Relaxed crystal structures

Cs3MnO4 (Pnma), relaxed in r2SCAN+U:
{"group": "Pnma", "cell": {"a": 12.963, "b": 8.987, "c": 6.266}, "sites": [["Cs", "8d", 0.3566, 0.9924, 0.3261], ["Cs", "4c", 0.4122, 0.25, 0.8507], ["Mn", "4c", 0.1494, 0.25, 0.3161], ["O", "4c", 0.2238, 0.25, 0.5403], ["O", "4c", 0.2323, 0.25, 0.1048], ["O", "8d", 0.0771, 0.0933, 0.3083]]}

Cs2MnO3 (Cmce), relaxed in r2SCAN+U:
{"group": "Cmce", "cell": {"a": 6.065, "b": 12.523, "c": 13.857}, "sites": [["Cs", "8f", 0, 0.9411, 0.1366], ["Cs", "8f", 0, 0.6356, 0.0767], ["Mn", "8f", 0, 0.7621, 0.3266], ["O", "8e", 0.25, 0.7415, 0.25], ["O", "8f", 0, 0.8944, 0.3604], ["O", "8f", 0, 0.6777, 0.4246]]}

Ba2MnO3 (C2/c), relaxed in r2SCAN+U:
{"group": "C2/c", "cell": {"a": 5.826, "b": 11.6, "c": 12.697, "beta": 93.76}, "sites": [["Ba", "8f", 0.7708, 0.7056, 0.1502], ["Ba", "8f", 0.7647, 0.3949, 0.0738], ["Mn", "8f", 0.7155, 0.5033, 0.3322], ["O", "4e", 0, 0.5051, 0.25], ["O", "4e", 0, 0.8928, 0.25], ["O", "8f", 0.684, 0.6732, 0.3684], ["O", "8f", 0.7725, 0.4022, 0.4643]]}

Ba3Mn2O8 (R-3m), relaxed in r2SCAN+U:
{"group": "R-3m", "cell": {"a": 5.718, "c": 21.442}, "sites": [["Ba", "3a", 0, 0, 0], ["Ba", "6c", 0, 0, 0.2069], ["Mn", "6c", 0, 0, 0.4071], ["O", "6c", 0, 0, 0.329], ["O", "18h", 0.1608, 0.8392, 0.5657]]}

Ba6Mn5O15 (R32), relaxed in r2SCAN+U:
{"group": "R32", "cell": {"a": 10.062, "c": 12.893}, "sites": [["Ba", "9d", 0.3325, 0, 0], ["Ba", "9e", 0.6467, 0, 0.5], ["Mn", "3b", 0, 0, 0.5], ["Mn", "6c", 0, 0, 0.0959], ["Mn", "6c", 0, 0, 0.2931], ["O", "9d", 0.8548, 0, 0], ["O", "18f", 0.1516, 0.0072, 0.8139], ["O", "18f", 0.8462, 0.993, 0.6257]]}

Ba8Mn4O13 (C2), relaxed in r2SCAN+U:
{"group": "C2", "cell": {"a": 5.86, "b": 11.467, "c": 12.922, "beta": 92.96}, "sites": [["Ba", "4c", 0.7927, 0.71, 0.8922], ["Ba", "4c", 0.7753, 0.398, 0.8277], ["Ba", "4c", 0.2279, 0.2932, 0.5987], ["Ba", "4c", 0.2265, 0.6024, 0.67], ["Mn", "4c", 0.7006, 0.5158, 0.0812], ["Mn", "4c", 0.2908, 0.4953, 0.4191], ["O", "2a", 0, 0.4936, 0], ["O", "2a", 0, 0.8949, 0], ["O", "2a", 0, 0.1094, 0], ["O", "4c", 0.786, 0.6629, 0.1433], ["O", "4c", 0.7676, 0.4143, 0.2021], ["O", "2b", 0, 0.4895, 0.5], ["O", "2b", 0, 0.1091, 0.5], ["O", "4c", 0.322, 0.325, 0.3839], ["O", "4c", 0.252, 0.5967, 0.29]]}

Ba16Mn8O25 (P2), relaxed in r2SCAN+U:
{"group": "P2", "cell": {"a": 5.854, "b": 11.527, "c": 12.803, "beta": 93.22}, "sites": [["Ba", "2e", 0.7911, 0.712, 0.8913], ["Ba", "2e", 0.2685, 0.2124, 0.9026], ["Ba", "2e", 0.7704, 0.404, 0.8279], ["Ba", "2e", 0.2683, 0.8981, 0.8223], ["Ba", "2e", 0.2301, 0.298, 0.6004], ["Ba", "2e", 0.7263, 0.7997, 0.5989], ["Ba", "2e", 0.2245, 0.6068, 0.6685], ["Ba", "2e", 0.7356, 0.1108, 0.6774], ["Mn", "2e", 0.7015, 0.5171, 0.0817], ["Mn", "2e", 0.2177, 0.0088, 0.0828], ["Mn", "2e", 0.2915, 0.4989, 0.4191], ["Mn", "2e", 0.7844, 1.003, 0.4179], ["O", "1a", 0, 0.4945, 0], ["O", "1c", 0.5, 0.3964, 0], ["O", "1c", 0.5, 0.6102, 0], ["O", "2e", 0.7886, 0.6642, 0.1429], ["O", "2e", 0.7638, 0.4149, 0.2026], ["O", "1c", 0.5, 0.0104, 0], ["O", "1a", 0, 0.9012, 0], ["O", "2e", 0.1833, 0.1796, 0.1187], ["O", "2e", 0.282, 0.9092, 0.2153], ["O", "1b", 0, 0.4923, 0.5], ["O", "1d", 0.5, 1.0017, 0.5], ["O", "1b", 0, 0.1138, 0.5], ["O", "1d", 0.5, 0.6121, 0.5], ["O", "2e", 0.3207, 0.3293, 0.3821], ["O", "2e", 0.8191, 0.8326, 0.3825], ["O", "2e", 0.2487, 0.6018, 0.2909], ["O", "2e", 0.7329, 0.1029, 0.2852]]}

Ba4Mn2O7 (Cmce), relaxed in r2SCAN:
{"group": "Cmce", "cell": {"a": 13.112, "b": 5.695, "c": 11.282}, "sites": [["Ba", "16g", 0.1453, 0.759, 0.1268], ["Mn", "8f", 0, 0.2381, 0.1286], ["O", "4a", 0, 0, 0], ["O", "8f", 0, 0.4952, 0.2345], ["O", "16g", 0.1473, 0.2625, 0.1166]]}

Ba7Ca2Mn5O20 (R-3m), relaxed in r2SCAN:
{"group": "R-3m", "cell": {"a": 5.818, "c": 51.324}, "sites": [["Ba", "3a", 0, 0, 0], ["Ba", "6c", 0, 0, 0.1458], ["Ba", "6c", 0, 0, 0.2268], ["Ba", "6c", 0, 0, 0.3883], ["Ca", "6c", 0, 0, 0.0746], ["Mn", "3b", 0, 0, 0.5], ["Mn", "6c", 0, 0, 0.3028], ["Mn", "6c", 0, 0, 0.4511], ["O", "6c", 0, 0, 0.3351], ["O", "18h", 0.1465, 0.8535, 0.4768], ["O", "18h", 0.1526, 0.8474, 0.5689], ["O", "18h", 0.1577, 0.8423, 0.709]]}

Ba9Mn7O21 (R-3c), relaxed in r2SCAN:
{"group": "R-3c", "cell": {"a": 10.104, "c": 36.668}, "sites": [["Ba", "18e", 0.6747, 0, 0.25], ["Ba", "36f", 0.6437, -0.0007, 0.1379], ["Mn", "6b", 0, 0, 0], ["Mn", "12c", 0, 0, 0.0692], ["Mn", "12c", 0, 0, 0.1417], ["Mn", "12c", 0, 0, 0.2146], ["O", "36f", 0.1409, -0.0113, 0.0324], ["O", "36f", 0.8556, 0.0096, 0.0977], ["O", "36f", 0.8509, 0.0064, 0.185], ["O", "18e", 0.1443, 0, 0.25]]}

Ba9Mn7O20 (C2/c), relaxed in r2SCAN:
{"group": "C2/c", "cell": {"a": 17.502, "b": 10.09, "c": 16.907, "beta": 133.5}, "sites": [["Ba", "4e", 0, 0.8242, 0.25], ["Ba", "8f", 0.668, 0.1648, 0.7484], ["Ba", "8f", 0.2737, 0.6421, 0.4131], ["Ba", "8f", 0.4557, 0.177, 0.4145], ["Ba", "8f", 0.1019, 0.1748, 0.4197], ["Mn", "4a", 0, 0, 0], ["Mn", "8f", 0.1369, -0.0007, 0.2075], ["Mn", "8f", 0.2852, -0.0018, 0.4276], ["Mn", "8f", 0.4293, 1.0035, 0.6434], ["O", "8f", 0.0714, 0.1456, 0.0978], ["O", "8f", 0.9877, 0.936, 0.0967], ["O", "8f", 0.1342, 0.9168, 0.0969], ["O", "8f", 0.1855, 0.8472, 0.2885], ["O", "8f", 0.2724, 0.0639, 0.2954], ["O", "8f", 0.1216, 0.0827, 0.2928], ["O", "8f", 0.3595, 0.844, 0.5445], ["O", "8f", 0.4503, 0.0809, 0.5573], ["O", "8f", 0.2988, 0.0936, 0.5605], ["O", "8f", 0.4277, 0.9408, 0.7501]]}

Ba6Mn5O13 (C2), relaxed in r2SCAN:
{"group": "C2", "cell": {"a": 10.299, "b": 9.992, "c": 7.33, "beta": 91.85}, "sites": [["Ba", "2a", 0, 0.3325, 0], ["Ba", "4c", 0.1609, 0.8358, 0.3446], ["Ba", "2b", 0, 0.1547, 0.5], ["Ba", "4c", 0.3329, 0.1831, 0.1445], ["Mn", "2b", 0, 0.5006, 0.5], ["Mn", "4c", 0.0919, 0.0106, 0.8993], ["Mn", "4c", 0.291, 0.0077, 0.7074], ["O", "2a", 0, 0.8616, 0], ["O", "4c", 0.906, 0.0788, 0.8607], ["O", "4c", 0.8195, 0.1596, 0.1967], ["O", "4c", 0.8866, 0.9259, 0.3307], ["O", "4c", 0.6206, 0.8532, 0.3534], ["O", "4c", 0.561, 0.078, 0.1889], ["O", "4c", 0.6805, 0.0827, 0.5371]]}

Ba7Ca2Mn5O20 (C2), relaxed in r2SCAN+U:
{"group": "C2", "cell": {"a": 10.086, "b": 5.824, "c": 17.461, "beta": 101.14}, "sites": [["Ba", "2a", 0, 0.028, 0], ["Ba", "4c", 0.1456, 0.9975, 0.437], ["Ba", "4c", 0.2272, 0.9969, 0.6809], ["Ba", "4c", 0.3878, 0.0009, 0.1644], ["Ca", "4c", 0.0742, 0.9985, 0.2234], ["Mn", "2b", 0, 0.4978, 0.5], ["Mn", "4c", 0.3031, 0.0019, 0.9087], ["Mn", "4c", 0.4507, 0.997, 0.3527], ["O", "4c", 0.3359, 0.9717, 0.005], ["O", "4c", 0.4033, 0.2174, 0.43], ["O", "4c", 0.4034, 0.7779, 0.4301], ["O", "4c", 0.6231, 0.9977, 0.4301], ["O", "4c", 0.4928, 0.2262, 0.7076], ["O", "4c", 0.4931, 0.7678, 0.7071], ["O", "4c", 0.7222, 0.9962, 0.7073], ["O", "4c", 0.6277, 0.2432, 0.1222], ["O", "4c", 0.6318, 0.7711, 0.1315], ["O", "4c", 0.8664, 0.0051, 0.1268]]}

Ba7Ca2Mn5O20 (Amm2), relaxed in r2SCAN+U:
{"group": "Amm2", "cell": {"a": 34.278, "b": 5.822, "c": 10.082}, "sites": [["Ba", "2a", 0, 0, 0], ["Ba", "2b", 0.5, 0, 0.3331], ["Ba", "4c", 0.0568, 0, 0.6665], ["Ba", "4c", 0.1324, 0, 0.3355], ["Ba", "4c", 0.215, 0, 0.0171], ["Ba", "4c", 0.297, 0, 0.6682], ["Ba", "4c", 0.3749, 0, 0.3327], ["Ba", "4c", 0.4351, 0, 0.9997], ["Ca", "4c", 0.1035, 0, 0.0008], ["Ca", "4c", 0.3267, 0, 0.0003], ["Mn", "4c", 0.0378, 0, 0.3334], ["Mn", "4c", 0.1693, 0, 0.6694], ["Mn", "4c", 0.2606, 0, 0.3356], ["Mn", "4c", 0.391, 0, 0.6661], ["Mn", "4c", 0.4642, 0, 0.6665], ["O", "2a", 0, 0, 0.4802], ["O", "2b", 0.5, 0, 0.8133], ["O", "4c", 0.0684, 0, 0.1805], ["O", "4c", 0.1541, 0, 0.83], ["O", "4c", 0.2124, 0, 0.3182], ["O", "4c", 0.2175, 0, 0.6531], ["O", "4c", 0.2809, 0, 0.1812], ["O", "4c", 0.361, 0, 0.8188], ["O", "4c", 0.4301, 0, 0.52], ["O", "4d", 0, 0.2197, 0.2604], ["O", "4e", 0.5, 0.2201, 0.5932], ["O", "8f", 0.0687, 0.2299, 0.4097], ["O", "8f", 0.1502, 0.2355, 0.5932], ["O", "8f", 0.277, 0.2378, 0.4163], ["O", "8f", 0.3613, 0.2284, 0.5894], ["O", "8f", 0.43, 0.2197, 0.7397]]}

Ba7Ca2Mn5O20 (R-3m), relaxed in r2SCAN+U:
{"group": "R-3m", "cell": {"a": 5.747, "c": 50.765}, "sites": [["Ba", "3b", 0, 0, 0.5], ["Ba", "6c", 0, 0, 0.3544], ["Ba", "6c", 0, 0, 0.0629], ["Ba", "6c", 0, 0, 0.2229], ["Ca", "6c", 0, 0, 0.4237], ["Mn", "3a", 0, 0, 0], ["Mn", "6c", 0, 0, 0.2879], ["Mn", "6c", 0, 0, 0.1359], ["O", "6c", 0, 0, 0.1685], ["O", "18h", 0.8366, 0.1634, 0.0222], ["O", "18h", 0.516, 0.484, 0.0671], ["O", "18h", 0.1589, 0.8411, 0.1235]]}
